Relaxed structures: Pbcn Mo2C(010) on P-31m SrSb2O6(10-11)

3 cells of Mo2C(010) on 2 of SrSb2O6(10-11), with [001] along [1-210]; the film is strained by +1.5% and −0.6% in the plane and −0.4% along its normal. The learned potential PET-MAD placed the film on the substrate, for up to three pairs of terminations. DFT then relaxed up to 6 Å on each side of the interface, with the rest of the substrate held and the rest of the film rigid, and the same atoms of each slab alone.

The interface (24 C, 48 Mo, 72 O, 24 Sb and 12 Sr atoms), relaxed in r2SCAN+rVV10:
180
Lattice="5.2861 0 0 0 14.0786 0 0 0 46.08" pbc="T T F"
O 3.729 3.114 6.917
O 1.086 10.154 6.917
O 4.782 0.345 6.955
O 2.139 7.385 6.955
Sb 5.244 2.027 7.61
O 0.985 3.767 7.646
Sb 2.601 9.067 7.61
O 3.628 10.806 7.646
Sr 0.146 6.207 7.973
Sr 2.789 13.246 7.973
O 1.722 1.429 8.342
O 4.365 8.469 8.342
Sb 2.661 3.19 8.568
Sb 0.018 10.229 8.568
O 3.3 5.043 9.008
O 0.657 12.082 9.008
O 4.269 2.214 9.301
O 1.625 9.253 9.301
O 0.986 6.155 10.326
O 3.629 13.195 10.326
O 1.959 3.378 10.436
O 4.602 10.417 10.436
Sb 2.644 5.191 10.895
Sb 0.001 12.23 10.895
O 3.63 6.897 11.21
O 0.987 13.937 11.21
Sr 0.02 2.183 11.54
Sr 2.663 9.222 11.54
O 4.29 4.482 11.781
O 1.647 11.521 11.781
Sb 0 6.186 12.069
Sb 2.643 13.225 12.069
O 3.294 0.98 12.508
O 0.651 8.02 12.508
O 1.647 5.215 12.637
O 4.29 12.254 12.637
O 0.996 2.102 13.819
O 3.639 9.142 13.819
O 4.636 6.337 13.948
O 1.992 13.377 13.948
Sb 2.643 1.131 14.387
Sb 0 8.171 14.387
O 3.639 2.835 14.675
O 0.996 9.874 14.675
Sr 2.643 5.147 14.967
Sr 0 12.187 14.967
O 4.29 0.42 15.259
O 1.647 7.459 15.259
Sb 0 2.124 15.547
Sb 2.643 9.163 15.547
O 0.651 3.957 15.986
O 3.294 10.997 15.986
O 1.647 1.153 16.115
O 4.29 8.192 16.115
O 3.639 5.08 17.296
O 0.996 12.119 17.296
O 4.636 2.275 17.426
O 1.992 9.314 17.426
Sb 0 4.108 17.865
Sb 2.643 11.148 17.865
O 0.996 5.812 18.152
O 3.639 12.852 18.152
Sr 2.643 1.085 18.445
Sr 0 8.124 18.445
O 1.647 3.397 18.737
O 4.29 10.437 18.737
Sb 2.643 5.101 19.024
Sb 0 12.14 19.024
O 3.294 6.934 19.463
O 0.651 13.974 19.463
O 4.29 4.13 19.593
O 1.647 11.169 19.593
O 3.639 1.017 20.774
O 0.996 8.057 20.774
O 1.992 5.252 20.904
O 4.636 12.291 20.904
Sb 0 0.046 21.342
Sb 2.643 7.086 21.342
O 0.968 1.765 21.633
O 3.63 8.783 21.653
Sr 0.001 4.079 21.999
Sr 2.667 11.127 21.986
O 4.288 6.374 22.228
O 1.646 13.438 22.206
Sb 2.63 1.07 22.479
Sb 0.007 8.075 22.494
O 0.674 9.892 22.862
O 3.198 2.914 22.957
O 4.267 0.086 23.051
O 1.655 7.087 23.076
O 3.836 11.164 24.282
O 1.986 1.154 24.364
O 4.737 8.242 24.395
O 0.921 4.002 24.489
Sb 0.166 10.107 24.774
O 1.136 11.819 24.847
Sb 2.593 2.991 24.873
O 3.518 4.694 25.206
Sr 0.051 14.009 25.235
Sr 2.708 7.122 25.378
O 1.904 9.485 25.516
O 4.27 2.244 25.628
Sb 2.772 11.226 25.992
Sb 5.162 3.926 26.224
O 4.486 10.035 26.511
O 1.605 2.719 26.618
O 0.627 8.04 27.374
O 0.469 12.925 27.448
C 3.115 5.939 28.447
C 3.327 1.102 28.514
Mo 4.839 9.332 28.515
Mo 1.748 2.387 28.649
Mo 1.519 7.09 28.739
C 3.181 10.542 28.677
Mo 1.614 11.809 28.677
Mo 4.738 4.714 28.781
Mo 4.869 13.989 28.783
C 0.543 10.524 29.895
C 0.627 1.243 29.956
Mo 4.151 2.452 29.952
Mo 2.286 4.605 29.978
C 0.539 5.875 30.047
Mo 4.054 7.14 30.016
Mo 2.299 9.347 30.065
Mo 4.103 11.754 30.103
Mo 2.363 14.077 30.073
C 3.229 3.522 31.543
Mo 1.442 11.718 31.541
Mo 4.986 0.065 31.571
Mo 1.472 2.302 31.613
Mo 4.975 4.77 31.634
Mo 1.46 6.985 31.619
C 3.214 8.224 31.588
Mo 4.974 9.431 31.569
C 3.211 12.923 31.592
Mo 2.306 0.021 33.049
Mo 4.117 2.332 33.038
Mo 2.322 4.722 33.034
Mo 4.115 7.035 33.049
C 0.578 8.224 33.045
Mo 2.302 9.427 33.035
Mo 4.124 11.724 33.048
C 0.568 12.914 33.037
C 0.573 3.523 33.051
C 3.216 1.182 34.581
Mo 1.483 2.383 34.593
Mo 4.95 4.676 34.588
C 3.216 5.875 34.581
Mo 1.483 7.076 34.593
Mo 4.95 9.369 34.588
C 3.216 10.568 34.581
Mo 1.483 11.769 34.593
Mo 4.95 14.062 34.588
C 0.573 1.179 36.038
Mo 4.104 2.388 36.046
Mo 2.329 4.669 36.044
C 0.573 5.872 36.038
Mo 4.104 7.081 36.046
Mo 2.329 9.362 36.044
C 0.573 10.565 36.038
Mo 4.104 11.774 36.046
Mo 2.329 14.055 36.044
Mo 4.952 0.096 37.618
Mo 1.491 2.267 37.616
C 3.222 3.529 37.638
Mo 4.952 4.788 37.618
Mo 1.491 6.96 37.616
C 3.222 8.222 37.638
Mo 4.952 9.481 37.618
Mo 1.491 11.652 37.616
C 3.222 12.914 37.638
Mo 2.145 0.077 38.826
Mo 4.302 2.288 38.824
Mo 2.145 4.77 38.826
Mo 4.302 6.981 38.824
Mo 2.145 9.463 38.826
Mo 4.302 11.674 38.824
C 0.579 3.53 39.145
C 0.579 8.223 39.145
C 0.579 12.915 39.145

The strained slab of Pbcn Mo2C(010) alone (24 C and 48 Mo atoms), relaxed in r2SCAN+rVV10:
72
Lattice="5.2861 0 0 0 14.0786 0 0 0 24" pbc="T T F"
C 3.197 1.159 6.696
C 3.197 5.851 6.696
C 3.197 10.544 6.696
Mo 1.629 2.415 6.991
Mo 4.764 4.593 6.992
Mo 1.63 7.108 6.991
Mo 4.764 9.286 6.992
Mo 1.63 11.801 6.991
Mo 4.764 13.979 6.992
C 0.554 1.158 8.162
Mo 4.112 2.42 8.177
Mo 2.281 4.587 8.176
C 0.554 5.851 8.161
Mo 4.112 7.113 8.177
Mo 2.281 9.281 8.176
C 0.554 10.543 8.161
Mo 4.112 11.806 8.177
Mo 2.281 13.973 8.176
C 3.196 3.504 9.744
C 3.197 8.197 9.744
C 3.196 12.89 9.744
Mo 4.968 0.051 9.787
Mo 1.425 2.265 9.787
Mo 4.968 4.744 9.787
Mo 1.425 6.958 9.787
Mo 4.968 9.437 9.787
Mo 1.425 11.651 9.787
Mo 2.3 0.007 11.228
Mo 4.095 2.309 11.228
C 0.554 3.504 11.228
Mo 2.3 4.7 11.228
Mo 4.095 7.002 11.228
C 0.554 8.197 11.228
Mo 2.3 9.393 11.228
Mo 4.095 11.695 11.228
C 0.554 12.89 11.228
C 3.197 1.158 12.765
Mo 1.463 2.359 12.777
Mo 4.93 4.653 12.772
C 3.197 5.851 12.765
Mo 1.463 7.052 12.777
Mo 4.93 9.345 12.772
C 3.197 10.544 12.765
Mo 1.463 11.745 12.777
Mo 4.93 14.038 12.772
C 0.553 1.156 14.222
Mo 4.085 2.365 14.23
Mo 2.309 4.645 14.228
C 0.553 5.849 14.222
Mo 4.085 7.057 14.23
Mo 2.309 9.338 14.228
C 0.553 10.541 14.222
Mo 4.085 11.75 14.23
Mo 2.309 14.031 14.228
Mo 4.933 0.072 15.802
Mo 1.472 2.243 15.801
C 3.202 3.505 15.823
Mo 4.933 4.765 15.802
Mo 1.472 6.936 15.801
C 3.202 8.198 15.823
Mo 4.933 9.457 15.802
Mo 1.472 11.629 15.801
C 3.202 12.891 15.823
Mo 2.125 0.053 17.01
Mo 4.282 2.264 17.009
Mo 2.125 4.746 17.01
Mo 4.282 6.957 17.009
Mo 2.125 9.439 17.01
Mo 4.282 11.65 17.009
C 0.559 3.506 17.329
C 0.559 8.199 17.329
C 0.559 12.892 17.329

The interface (24 C, 48 Mo, 72 O, 24 Sb and 12 Sr atoms), relaxed in r2SCAN+rVV10:
180
Lattice="5.2861 0 0 0 14.0786 0 0 0 46.08" pbc="T T F"
O 3.729 3.114 6.926
O 1.086 10.154 6.926
O 4.782 0.345 6.964
O 2.139 7.385 6.964
Sb 5.244 2.027 7.619
Sb 2.601 9.067 7.619
O 0.985 3.767 7.655
O 3.628 10.806 7.655
Sr 0.146 6.207 7.982
Sr 2.789 13.246 7.982
O 1.722 1.429 8.351
O 4.365 8.469 8.351
Sb 2.661 3.19 8.577
Sb 0.018 10.229 8.577
O 3.3 5.043 9.017
O 0.657 12.082 9.017
O 4.269 2.214 9.31
O 1.625 9.253 9.31
O 0.986 6.155 10.335
O 3.629 13.195 10.335
O 1.959 3.378 10.445
O 4.602 10.417 10.445
Sb 2.644 5.191 10.904
Sb 0.001 12.23 10.904
O 3.63 6.897 11.219
O 0.987 13.937 11.219
Sr 0.02 2.183 11.549
Sr 2.663 9.222 11.549
O 4.29 4.482 11.79
O 1.647 11.521 11.79
Sb 0 6.186 12.078
Sb 2.643 13.225 12.078
O 3.294 0.98 12.517
O 0.651 8.02 12.517
O 1.647 5.215 12.646
O 4.29 12.254 12.646
O 0.996 2.102 13.828
O 3.639 9.142 13.828
O 4.636 6.337 13.957
O 1.992 13.377 13.957
Sb 2.643 1.131 14.396
Sb 0 8.171 14.396
O 3.639 2.835 14.684
O 0.996 9.874 14.684
Sr 2.643 5.147 14.976
Sr 0 12.187 14.976
O 4.29 0.42 15.268
O 1.647 7.459 15.268
Sb 0 2.124 15.555
Sb 2.643 9.163 15.555
O 0.651 3.957 15.995
O 3.294 10.997 15.995
O 1.647 1.153 16.124
O 4.29 8.192 16.124
O 3.639 5.08 17.305
O 0.996 12.119 17.305
O 4.636 2.275 17.435
O 1.992 9.314 17.435
Sb 0 4.108 17.874
Sb 2.643 11.148 17.874
O 0.996 5.812 18.161
O 3.639 12.852 18.161
Sr 2.643 1.085 18.453
Sr 0 8.124 18.453
O 1.647 3.397 18.746
O 4.29 10.437 18.746
Sb 2.643 5.101 19.033
Sb 0 12.14 19.033
O 3.294 6.934 19.472
O 0.651 13.974 19.472
O 4.29 4.13 19.602
O 1.647 11.169 19.602
O 3.639 1.017 20.783
O 0.996 8.057 20.783
O 1.992 5.252 20.912
O 4.636 12.291 20.912
Sb 0 0.046 21.352
Sb 2.643 7.086 21.352
O 0.973 1.759 21.66
O 3.629 8.794 21.68
Sr 0.01 4.082 22.015
Sr 2.715 11.15 22.086
O 1.629 13.417 22.222
O 4.278 6.394 22.274
Sb 2.632 1.039 22.488
Sb 0.011 8.103 22.52
O 0.677 9.924 22.914
O 4.245 0.011 23.029
O 3.295 2.838 22.992
O 1.64 7.079 23.075
O 2.028 1.091 24.38
O 1.024 3.922 24.442
O 4.756 8.269 24.442
O 3.87 11.185 24.5
Sb 2.68 2.903 24.899
Sb 0.221 10.1 24.858
O 1.27 11.747 24.987
O 3.626 4.616 25.177
Sr 0.011 13.873 25.178
Sr 2.755 6.978 25.293
O 1.92 9.332 25.63
O 4.37 2.19 25.732
Sb 5.27 3.898 26.17
Sb 2.789 11.045 26.246
O 1.769 2.659 26.647
O 4.697 10.125 26.661
O 1.214 6.585 27.229
O 1.083 13.611 27.247
Mo 0.307 5.239 28.535
Mo 2.063 3.198 28.61
C 3.794 4.241 28.582
Mo 1.864 7.755 28.631
C 3.629 8.654 28.613
Mo 0.146 9.76 28.608
Mo 2.048 12.521 28.581
C 3.75 13.55 28.567
Mo 0.186 0.41 28.703
C 1.047 11.136 29.923
C 1.156 1.839 29.964
Mo 2.83 10.024 30.047
Mo 4.656 2.963 30.083
C 1.077 6.474 30.084
Mo 2.845 0.594 30.175
Mo 2.808 5.252 30.191
Mo 4.65 7.744 30.207
Mo 4.644 12.358 30.152
Mo 0.172 9.963 31.544
Mo 1.976 12.372 31.521
Mo 0.226 0.596 31.554
C 3.76 1.811 31.603
Mo 2.02 2.999 31.553
Mo 0.182 5.28 31.561
C 3.735 6.482 31.608
Mo 1.999 7.675 31.584
C 3.716 11.152 31.59
Mo 2.839 0.616 33.083
Mo 4.651 2.942 33.102
C 1.095 4.127 33.114
Mo 2.828 5.321 33.108
Mo 4.641 7.643 33.117
C 1.089 8.84 33.114
Mo 2.824 10.024 33.097
Mo 4.635 12.346 33.074
C 1.1 13.511 33.103
Mo 0.184 0.641 34.584
Mo 2.007 2.939 34.586
C 3.738 4.137 34.591
Mo 0.184 5.334 34.584
Mo 2.007 7.631 34.586
C 3.738 8.83 34.591
Mo 0.184 10.027 34.584
Mo 2.007 12.324 34.586
C 3.738 13.522 34.591
Mo 2.824 0.599 36.121
C 1.093 1.79 36.097
Mo 4.648 2.98 36.122
Mo 2.824 5.292 36.121
C 1.093 6.483 36.097
Mo 4.648 7.673 36.122
Mo 2.824 9.985 36.121
C 1.093 11.176 36.097
Mo 4.648 12.366 36.122
Mo 0.181 0.591 37.576
C 3.735 1.788 37.639
Mo 2.007 2.987 37.577
Mo 0.181 5.284 37.576
C 3.735 6.481 37.639
Mo 2.007 7.68 37.577
Mo 0.181 9.977 37.576
C 3.735 11.174 37.639
Mo 2.007 12.373 37.577
Mo 2.828 0.406 38.939
Mo 4.646 3.17 38.937
Mo 2.828 5.099 38.939
Mo 4.646 7.863 38.937
Mo 2.828 9.791 38.939
Mo 4.646 12.556 38.937
C 1.094 4.135 39.165
C 1.094 8.828 39.165
C 1.094 13.521 39.165

The strained slab of Pbcn Mo2C(010) alone (24 C and 48 Mo atoms), relaxed in r2SCAN+rVV10:
72
Lattice="5.2861 0 0 0 14.0786 0 0 0 24" pbc="T T F"
C 3.726 4.107 6.65
C 3.726 8.8 6.65
C 3.726 13.493 6.65
Mo 0.203 0.322 6.832
Mo 1.964 3.198 6.832
Mo 0.203 5.015 6.832
Mo 1.964 7.891 6.832
Mo 0.203 9.708 6.832
Mo 1.964 12.584 6.832
C 1.083 1.76 8.13
C 1.083 6.454 8.13
C 1.083 11.146 8.131
Mo 2.797 0.539 8.294
Mo 4.656 2.982 8.294
Mo 2.797 5.232 8.294
Mo 4.656 7.675 8.294
Mo 2.797 9.925 8.294
Mo 4.655 12.368 8.293
Mo 0.176 0.561 9.698
C 3.726 1.761 9.736
Mo 1.99 2.96 9.698
Mo 0.176 5.254 9.698
C 3.726 6.454 9.736
Mo 1.99 7.653 9.698
Mo 0.176 9.947 9.698
C 3.726 11.146 9.736
Mo 1.99 12.346 9.698
Mo 2.818 0.606 11.253
Mo 4.634 2.915 11.253
C 1.083 4.107 11.252
Mo 2.818 5.299 11.253
Mo 4.634 7.608 11.253
C 1.083 8.799 11.252
Mo 2.818 9.992 11.253
Mo 4.634 12.301 11.253
C 1.083 13.492 11.252
Mo 0.172 0.612 12.732
Mo 1.995 2.91 12.733
C 3.726 4.108 12.739
Mo 0.172 5.305 12.732
Mo 1.995 7.603 12.733
C 3.726 8.801 12.739
Mo 0.172 9.998 12.732
Mo 1.995 12.295 12.733
C 3.726 13.494 12.739
C 1.081 1.761 14.244
C 1.081 6.454 14.244
C 1.081 11.147 14.244
Mo 2.812 0.571 14.269
Mo 4.636 2.951 14.27
Mo 2.812 5.263 14.269
Mo 4.636 7.644 14.27
Mo 2.812 9.956 14.269
Mo 4.636 12.337 14.27
Mo 0.169 0.562 15.724
Mo 1.995 2.958 15.725
Mo 0.169 5.255 15.724
Mo 1.995 7.651 15.725
Mo 0.169 9.948 15.724
Mo 1.995 12.344 15.725
C 3.723 1.759 15.787
C 3.723 6.452 15.787
C 3.723 11.145 15.787
Mo 2.816 0.377 17.087
Mo 4.634 3.141 17.085
Mo 2.816 5.07 17.087
Mo 4.634 7.834 17.085
Mo 2.816 9.763 17.087
Mo 4.634 12.527 17.085
C 1.082 4.106 17.313
C 1.082 8.799 17.313
C 1.082 13.492 17.313
